Relaxed point defects in SiBeN2 (P41212)

Each is one defect in a periodic cell, named by the atoms that it adds and removes. Nearby atoms may have rearranged, and its site needn't be the most stable one. Unless it was free, the lattice is the bulk crystal's, which may come from another functional.

One interstitial F atom (Be32FN64Si32, charge -1), loosely relaxed in r2SCAN:
129
Lattice="0 9.8313 -5.7274 9.8313 0 -5.7274 -9.8313 0 -5.7274" pbc="T T T"
Be 0.813 5.794 -14.312
N 0.901 8.909 -14.334
Si -0.845 9.001 -14.31
Si 4.076 8.969 -14.296
N -3.386 6.425 -12.858
Si -1.647 6.54 -12.877
N 1.493 6.51 -12.859
Si 3.272 6.516 -12.887
Be -3.338 8.24 -12.875
N -1.52 8.277 -12.896
Be 1.562 8.264 -12.873
N 3.391 8.275 -12.882
N -0.877 0.959 -11.476
N 4.014 5.841 -11.471
N -0.936 5.866 -11.464
N -3.979 3.998 -11.423
Be -0.909 4.049 -11.432
N 0.877 4.028 -11.411
Si -4.082 5.742 -11.434
N -5.829 5.835 -11.449
Si 0.805 5.783 -11.45
Si 5.764 5.77 -11.447
Be -5.789 8.904 -11.429
N -3.955 8.888 -11.422
N 0.939 8.938 -11.421
Be 4.036 8.939 -11.445
N 5.86 8.932 -11.425
N -8.855 8.955 -11.441
Be -0.887 8.96 -11.443
Be 3.332 1.544 -10.007
N -3.4 1.555 -10.021
Be -1.566 1.589 -10.01
N 1.517 1.567 -10.026
Si -3.282 3.31 -9.996
Si 1.628 3.311 -10.031
N -1.537 3.389 -9.996
N 3.381 3.374 -10.007
N -8.335 6.471 -10.018
Be -6.478 6.487 -9.99
N -3.381 6.468 -10.038
Be -1.583 6.486 -10.005
N 1.498 6.477 -10.033
Be 3.333 6.472 -10.029
N 6.423 6.485 -10.024
Be 8.237 6.503 -10.021
Si -8.209 8.216 -10.01
Si -3.284 8.199 -10.003
Si 1.625 8.217 -10.017
Si 6.542 8.217 -10.016
N -6.468 8.287 -9.982
N -1.54 8.317 -9.983
N 3.371 8.276 -10.006
N 8.286 8.326 -10.008
Be -4.039 0.842 -8.583
N -0.955 0.904 -8.563
Be 0.86 0.889 -8.584
N 3.965 0.885 -8.551
Be 5.783 0.864 -8.575
N -3.968 4.046 -8.644
N 0.945 3.997 -8.617
N 5.819 3.958 -8.587
Si -0.817 4.06 -8.57
Si 4.077 4.054 -8.575
Si 8.889 4.08 -8.612
Be -4.013 5.799 -8.584
N -0.934 5.813 -8.564
Be 0.879 5.791 -8.585
N 3.96 5.795 -8.566
Be 5.784 5.788 -8.584
N 8.829 5.826 -8.571
N -5.785 5.869 -8.566
N -4.008 8.883 -8.595
N 0.929 8.909 -8.592
Si 4.082 8.941 -8.589
N 5.829 8.869 -8.596
Si -0.821 8.999 -8.574
Si -5.75 4.089 -8.508
F -7.299 4.387 -7.484
Si 8.204 1.623 -7.151
N -1.356 3.329 -7.158
Be 1.569 3.336 -7.158
N 3.406 3.347 -7.153
Be -8.505 3.389 -7.191
N 8.277 3.369 -7.164
N 3.418 8.237 -7.166
N -1.492 8.28 -7.162
N -3.371 1.478 -7.123
N 1.543 1.515 -7.134
N 6.463 1.503 -7.128
N -8.204 1.623 -7.133
Si -6.428 1.562 -7.13
Si 3.286 1.607 -7.14
Si -1.629 1.658 -7.147
N -5.654 3.051 -7.105
Be -3.944 3.156 -7.146
Be 6.474 3.326 -7.136
N 1.546 6.433 -7.127
N -3.348 6.459 -7.125
Si -1.611 6.526 -7.148
Si 3.291 6.503 -7.143
Be -3.33 8.248 -7.144
Be 1.599 8.243 -7.15
N -5.832 0.817 -5.693
Si -4.077 0.789 -5.703
Si 0.819 0.844 -5.721
Si 5.748 0.842 -5.705
Si -8.958 0.873 -5.73
N -0.923 0.929 -5.734
N 4.004 0.94 -5.723
Be -5.673 3.978 -5.684
Be -0.887 4.022 -5.732
N 0.97 4.019 -5.711
Be 4.026 4.019 -5.674
Si 0.836 5.748 -5.711
N -0.905 5.855 -5.726
Be -0.857 8.968 -5.724
N -3.913 4.062 -5.647
N -3.422 1.536 -4.296
Be -1.584 1.574 -4.291
N 1.509 1.551 -4.313
Be 3.323 1.569 -4.264
Si -3.307 3.284 -4.287
Si 1.584 3.294 -4.286
N -1.589 3.372 -4.289
N 3.33 3.394 -4.192
N 0.732 3.935 -2.954
N 3.955 0.823 -2.856
Be 0.909 0.904 -2.857
N -0.93 0.913 -2.831

One interstitial F atom (Be32FN64Si32, charge +1), loosely relaxed in r2SCAN:
129
Lattice="0 9.8313 -5.7274 9.8313 0 -5.7274 -9.8313 0 -5.7274" pbc="T T T"
N 0.885 8.901 -14.346
Si -0.864 8.955 -14.326
N -3.367 6.412 -12.886
N 1.55 6.442 -12.883
Si -1.625 6.513 -12.898
Si 3.297 6.53 -12.896
Be -3.332 8.224 -12.901
N -1.513 8.252 -12.906
Be 1.582 8.257 -12.899
N 3.41 8.274 -12.912
Be -0.895 4.038 -11.465
N 0.955 4.029 -11.452
Si -4.074 5.745 -11.463
N -0.91 5.84 -11.482
Si 0.831 5.777 -11.47
N 4 5.835 -11.477
Be -5.75 8.946 -11.462
N -3.932 8.899 -11.45
Be -0.866 8.937 -11.467
Be 4.038 8.945 -11.459
N 5.859 8.919 -11.45
N -3.972 4.003 -11.446
N -8.921 8.922 -11.443
N 0.955 8.926 -11.447
F 2.37 0.844 -10.049
N -3.414 1.547 -10.048
Be -1.637 1.55 -10.029
N 1.095 1.631 -10.024
Be 3.811 1.649 -10.01
Si -3.301 3.29 -10.031
N 3.354 3.32 -10.001
N -1.545 3.378 -10.012
Si 1.615 3.397 -10.023
N -3.39 6.45 -10.048
N -8.315 6.478 -10.045
Be -6.482 6.496 -10.028
Be -1.572 6.48 -10.033
N 1.507 6.472 -10.047
Be 3.337 6.494 -10.031
N 6.419 6.452 -10.047
Be 8.244 6.475 -10.031
Si -8.206 8.217 -10.026
Si -3.268 8.186 -10.033
Si 1.628 8.214 -10.03
Si 6.52 8.196 -10.033
N -6.449 8.311 -10.009
N -1.528 8.297 -10.019
N 3.371 8.303 -10.009
N 8.264 8.288 -10.015
Be -4.035 0.869 -8.603
N -0.998 0.87 -8.574
N -4.006 3.967 -8.613
N 0.911 3.996 -8.6
N 5.814 3.955 -8.624
Si -5.75 4.072 -8.6
Si -0.844 4.078 -8.597
Si 4.078 4.068 -8.578
Be -8.951 5.798 -8.601
N -5.855 5.813 -8.58
Be -4.033 5.786 -8.598
N -0.945 5.813 -8.585
Be 0.866 5.82 -8.59
N 3.957 5.801 -8.584
Be 5.791 5.781 -8.604
N 8.89 5.81 -8.586
N -3.974 8.862 -8.62
N 0.914 8.894 -8.613
N 5.822 8.879 -8.614
Si -5.713 8.976 -8.589
Si -0.834 8.977 -8.6
Si 4.079 8.987 -8.594
Be 0.72 0.861 -8.5
N 4.109 0.904 -8.519
N -3.337 1.514 -7.171
N 1.558 1.509 -7.168
Si -6.504 1.612 -7.158
Si -1.615 1.618 -7.162
Si 3.319 1.609 -7.158
Si 8.177 1.619 -7.192
Be -8.235 3.346 -7.169
Be -3.334 3.329 -7.17
Be 1.59 3.34 -7.155
Be 6.483 3.332 -7.165
N -6.432 3.355 -7.183
N -1.5 3.357 -7.181
N 3.399 3.353 -7.173
N 8.318 3.355 -7.187
Si -1.623 6.516 -7.166
Si 3.295 6.529 -7.161
Be -3.326 8.233 -7.165
Be 1.585 8.247 -7.167
N -1.516 8.256 -7.19
N 3.407 8.275 -7.174
N -8.267 1.514 -7.113
N 6.459 1.52 -7.148
N -3.365 6.414 -7.146
N 1.549 6.44 -7.146
Si -9.135 0.793 -5.842
Si -3.991 0.805 -5.767
N -0.894 0.936 -5.755
N 8.834 0.908 -5.778
N -5.699 0.952 -5.792
Be -5.79 4.029 -5.752
N -0.905 5.846 -5.751
N 4.013 5.85 -5.751
Si 0.85 0.835 -5.732
Si 5.747 0.831 -5.736
N 4.003 0.933 -5.735
N -3.98 3.993 -5.718
Be -0.867 4.034 -5.734
N 0.951 4.012 -5.715
Be 4.038 4.035 -5.726
Si -4.083 5.74 -5.735
Si 0.84 5.758 -5.731
Be -0.922 8.893 -5.734
N -3.385 1.54 -4.324
Be -1.555 1.578 -4.306
N 1.517 1.555 -4.318
Be 3.34 1.576 -4.296
Si -3.282 3.288 -4.308
Si 1.627 3.3 -4.3
N -1.543 3.391 -4.288
N 3.368 3.394 -4.283
N -0.939 0.895 -2.854
Be 0.889 0.871 -2.881
N 3.969 0.898 -2.854
N 0.912 3.971 -2.882
Si -0.831 4.07 -2.873
Be -3.975 0.839 -2.847

One interstitial F atom (Be32FN64Si32, atomic moments summing to 0.7 μB), loosely relaxed in r2SCAN:
129
Lattice="0 9.8313 -5.7274 9.8313 0 -5.7274 -9.8313 0 -5.7274" pbc="T T T"
N 0.895 8.904 -14.349
Si -0.851 8.954 -14.326
N -3.369 6.411 -12.89
Si -1.625 6.514 -12.896
N 1.549 6.459 -12.886
Si 3.295 6.526 -12.895
Be -3.321 8.23 -12.902
N -1.507 8.249 -12.904
Be 1.586 8.266 -12.905
N 3.419 8.269 -12.911
Be -0.876 4.046 -11.462
N 0.959 4.071 -11.461
Si -4.075 5.744 -11.465
Si 0.831 5.798 -11.471
N 3.993 5.828 -11.474
N -0.913 5.854 -11.478
Be -5.728 8.938 -11.466
N -3.917 8.906 -11.453
Be -0.863 8.941 -11.464
Be 4.043 8.946 -11.461
Si 0.78 0.816 -11.431
N -3.965 4.002 -11.447
N 0.96 8.935 -11.446
N 5.86 8.921 -11.446
F 2.389 0.596 -10.275
Be 3.639 1.536 -10.056
N -3.409 1.552 -10.052
Be -1.596 1.546 -10.037
N 0.872 1.812 -9.974
Si -3.288 3.29 -10.031
N 3.314 3.293 -10.009
N -1.539 3.394 -10.006
Si 1.564 3.401 -10.013
N -8.309 6.472 -10.037
Be -6.48 6.48 -10.027
N -3.394 6.455 -10.049
Be -1.575 6.488 -10.031
N 1.504 6.493 -10.045
Be 3.328 6.491 -10.031
N 6.413 6.451 -10.045
Be 8.247 6.478 -10.028
Si -8.191 8.225 -10.034
Si -3.268 8.193 -10.032
Si 1.63 8.229 -10.024
Si 6.526 8.197 -10.03
N -6.419 8.251 -10.012
N -1.528 8.305 -10.014
N 3.374 8.306 -10.009
N 8.266 8.279 -10.01
Be -4.021 0.874 -8.604
N -1.015 0.851 -8.563
Be 0.747 0.904 -8.55
N 5.804 3.947 -8.628
N -4 3.967 -8.614
Si 4.06 4.043 -8.599
Si -5.745 4.067 -8.599
Si -0.836 4.097 -8.589
N 0.919 4.067 -8.577
Be -8.95 5.801 -8.599
N -5.853 5.804 -8.575
Be -4.033 5.785 -8.596
N -0.957 5.832 -8.582
Be 0.868 5.834 -8.583
N 3.948 5.786 -8.591
Be 5.78 5.771 -8.605
N 8.889 5.806 -8.581
N -3.975 8.867 -8.618
N 0.918 8.9 -8.604
N 5.826 8.884 -8.612
Si -5.716 8.962 -8.6
Si -0.829 8.984 -8.593
Si 4.083 8.99 -8.593
N 4.07 0.888 -8.546
N -3.321 1.523 -7.173
N 1.551 1.523 -7.163
N 6.465 1.516 -7.153
Si -6.499 1.61 -7.161
Si -1.604 1.618 -7.165
Si 3.308 1.602 -7.174
Si 8.2 1.604 -7.172
Be -8.236 3.341 -7.152
Be -3.329 3.326 -7.169
N 3.402 3.345 -7.177
Be 6.487 3.321 -7.168
N 8.322 3.35 -7.178
N -6.429 3.354 -7.19
N -1.49 3.361 -7.18
Be 1.592 3.356 -7.155
Si -1.627 6.525 -7.161
Si 3.295 6.525 -7.165
Be -3.328 8.24 -7.164
N -1.525 8.26 -7.193
N 3.418 8.272 -7.174
N -8.256 1.513 -7.075
N -3.371 6.415 -7.14
N 1.552 6.452 -7.138
Be 1.571 8.255 -7.148
Si -3.972 0.818 -5.766
N -0.891 0.94 -5.751
N 8.857 0.878 -5.777
N -5.653 0.965 -5.828
N 4.013 5.835 -5.758
Si 0.851 0.843 -5.729
Si 5.753 0.834 -5.739
N 4.004 0.931 -5.748
Be -5.809 4.006 -5.743
N -3.981 3.988 -5.715
Be -0.863 4.039 -5.731
N 0.955 4.02 -5.706
Be 4.044 4.026 -5.734
Si -4.089 5.734 -5.731
N -0.904 5.849 -5.749
Si 0.842 5.767 -5.724
Be -0.904 8.911 -5.74
N 0.877 8.893 -5.713
N -3.356 1.535 -4.321
Be -1.552 1.576 -4.298
N 1.52 1.557 -4.309
Be 3.341 1.575 -4.303
Si -3.281 3.282 -4.306
Si 1.631 3.301 -4.294
N -1.539 3.397 -4.285
N 3.374 3.393 -4.286
Be -3.993 0.852 -2.859
N -0.929 0.9 -2.851
N 3.972 0.899 -2.865
N 0.914 3.969 -2.877
Si -0.83 4.065 -2.865
Be 0.892 0.88 -2.842
